Relaxed structures: P4/nmm LaSF(101) on P-3m1 La2O2S(01-11)

2 cells of LaSF(101) on 2 of La2O2S(01-11), with [010] along [2-1-10]; the film is strained by +0.1% and −3.2% in the plane and +1.6% along its normal. The learned potential PET-MAD placed the film on the substrate, for up to three pairs of terminations. DFT then relaxed up to 6 Å on each side of the interface, with the rest of the substrate held and the rest of the film rigid, and the same atoms of each slab alone.

The interface (24 F, 48 La, 24 O and 36 S atoms), relaxed in r2SCAN+rVV10:
132
Lattice="4.0424 0 0 0 15.5305 0 0 0 53.76" pbc="T T F"
O 4.039 3.503 7.419
O 2.018 11.268 7.419
S 4.04 0.064 8.002
La 2.016 2.421 7.952
S 2.019 7.83 8.002
La 4.037 10.186 7.952
La 4.04 5.593 8.369
La 2.019 13.358 8.369
O 2.02 4.558 9.119
O 4.042 12.323 9.119
O 2.019 1.907 10.291
O 4.041 9.672 10.291
La 4.04 0.809 11.021
La 2.018 8.575 11.021
S 4.04 6.313 11.23
S 2.019 14.078 11.23
La 2.02 4.046 11.418
La 4.041 11.811 11.418
O 0 2.962 12.129
O 2.021 10.727 12.129
O 0 0.321 13.41
O 2.021 8.086 13.41
La 0 6.994 14.165
La 2.021 14.759 14.165
S 2.021 4.735 14.332
S 0 12.5 14.332
La 0 2.476 14.498
La 2.021 10.241 14.498
O 2.021 1.384 15.254
O 0 9.149 15.254
O 0 6.508 16.535
O 2.021 14.273 16.535
La 2.021 5.415 17.29
La 0 13.181 17.29
S 0 3.157 17.457
S 2.021 10.922 17.457
La 2.021 0.898 17.623
La 0 8.663 17.623
O 2.021 7.571 18.379
O 0 15.336 18.379
O 1.965 4.938 19.65
O 0.058 12.703 19.65
La 3.972 3.841 20.39
La 2.094 11.606 20.39
S 1.986 1.582 20.609
S 0.038 9.348 20.608
La 1.968 7.09 20.762
La 0.055 14.855 20.762
O 3.973 6.002 21.479
O 2.093 13.767 21.479
O 3.802 3.358 22.72
O 2.266 11.123 22.72
La 1.787 2.307 23.559
La 0.238 10.072 23.558
La 3.754 5.485 23.826
S 1.867 7.692 23.841
La 2.314 13.25 23.826
S 0.158 15.457 23.842
O 1.636 4.479 24.642
O 0.39 12.244 24.641
S 3.44 2.453 25.965
S 2.631 10.217 25.965
F 3.425 5.778 26.349
F 2.646 13.542 26.349
La 1.376 4.236 27.016
La 0.653 12.001 27.015
La 2.977 0.181 27.447
La 3.095 7.947 27.448
F 1.16 6.662 27.951
F 0.869 14.427 27.95
S 1.072 1.839 28.76
S 0.958 9.605 28.761
S 3.149 4.656 29.337
S 2.924 12.421 29.337
F 3.037 7.621 29.949
F 3.035 15.387 29.949
La 1.053 6.266 30.714
La 0.978 14.031 30.714
La 3.055 2.209 30.915
La 3.018 9.974 30.915
F 1.015 0.852 31.692
F 1.015 8.617 31.692
S 1.015 3.865 32.264
S 1.015 11.63 32.264
S 3.037 6.594 32.907
S 3.037 14.36 32.907
F 3.036 1.847 33.486
F 3.036 9.613 33.486
La 1.016 0.474 34.255
La 1.016 8.24 34.255
La 3.037 4.189 34.457
La 3.037 11.955 34.457
F 1.015 2.82 35.236
F 1.015 10.585 35.236
S 1.015 5.832 35.807
S 1.015 13.598 35.807
S 3.037 0.797 36.451
S 3.037 8.562 36.451
F 3.036 3.815 37.03
F 3.036 11.58 37.03
La 1.016 2.442 37.799
La 1.016 10.207 37.799
La 3.037 6.157 38.001
La 3.037 13.922 38.001
F 1.015 4.787 38.779
F 1.015 12.552 38.779
S 1.015 0.035 39.351
S 1.015 7.8 39.351
S 3.037 2.764 39.994
S 3.037 10.53 39.994
F 3.036 5.782 40.573
F 3.036 13.548 40.573
La 1.015 4.397 41.343
La 1.015 12.162 41.343
La 3.036 0.364 41.561
La 3.036 8.13 41.561
F 1.014 6.735 42.314
F 1.014 14.501 42.314
S 1.013 1.957 42.925
S 1.013 9.722 42.925
S 3.035 4.71 43.498
S 3.035 12.476 43.498
F 3.033 7.661 44.287
F 3.033 15.426 44.287
La 1.012 6.326 44.821
La 1.012 14.091 44.821
La 3.036 2.367 45.207
La 3.036 10.132 45.207
F 1.008 0.738 45.891
F 1.008 8.503 45.891
S 1.013 4.027 46.364
S 1.013 11.792 46.364

The strained slab of P4/nmm LaSF(101) alone (24 F, 24 La and 24 S atoms), relaxed in r2SCAN+rVV10:
72
Lattice="4.0424 0 0 0 15.5305 0 0 0 33.6" pbc="T T F"
S 3.042 2.549 6.586
S 3.04 10.315 6.586
F 3.038 5.821 7.035
F 3.041 13.586 7.035
La 1.022 4.204 7.737
La 1.018 11.969 7.737
La 3.041 0.235 8.116
La 3.039 8.001 8.116
F 1.018 6.689 8.62
F 1.019 14.455 8.62
S 1.02 1.857 9.437
S 1.018 9.622 9.437
S 3.041 4.639 10.007
S 3.04 12.405 10.007
F 3.04 7.619 10.621
F 3.041 15.384 10.621
La 1.018 6.255 11.377
La 1.019 14.02 11.377
La 3.04 2.195 11.598
La 3.04 9.96 11.598
F 1.019 0.831 12.363
F 1.019 8.596 12.363
S 1.018 3.843 12.935
S 1.018 11.609 12.935
S 3.04 6.573 13.578
S 3.04 14.338 13.578
F 3.039 1.826 14.157
F 3.039 9.591 14.157
La 1.019 0.453 14.926
La 1.019 8.218 14.926
La 3.04 4.168 15.128
La 3.04 11.933 15.128
F 1.019 2.798 15.907
F 1.019 10.563 15.907
S 1.018 5.811 16.478
S 1.018 13.576 16.478
S 3.04 0.775 17.122
S 3.04 8.541 17.122
F 3.039 3.794 17.701
F 3.039 11.559 17.701
La 1.019 2.421 18.47
La 1.019 10.186 18.47
La 3.04 6.136 18.672
La 3.04 13.901 18.672
F 1.019 4.766 19.45
F 1.019 12.531 19.45
S 1.018 0.013 20.022
S 1.018 7.779 20.022
S 3.04 2.743 20.665
S 3.04 10.508 20.665
F 3.039 5.761 21.244
F 3.039 13.526 21.244
La 1.018 4.376 22.014
La 1.018 12.141 22.014
La 3.039 0.343 22.232
La 3.039 8.108 22.232
F 1.018 6.714 22.985
F 1.018 14.479 22.985
S 1.016 1.935 23.596
S 1.016 9.701 23.596
S 3.038 4.689 24.169
S 3.038 12.454 24.169
F 3.036 7.639 24.958
F 3.036 15.405 24.958
La 1.015 6.305 25.492
La 1.015 14.07 25.492
La 3.039 2.345 25.878
La 3.039 10.111 25.878
F 1.012 0.717 26.562
F 1.012 8.482 26.562
S 1.016 4.005 27.035
S 1.016 11.771 27.035
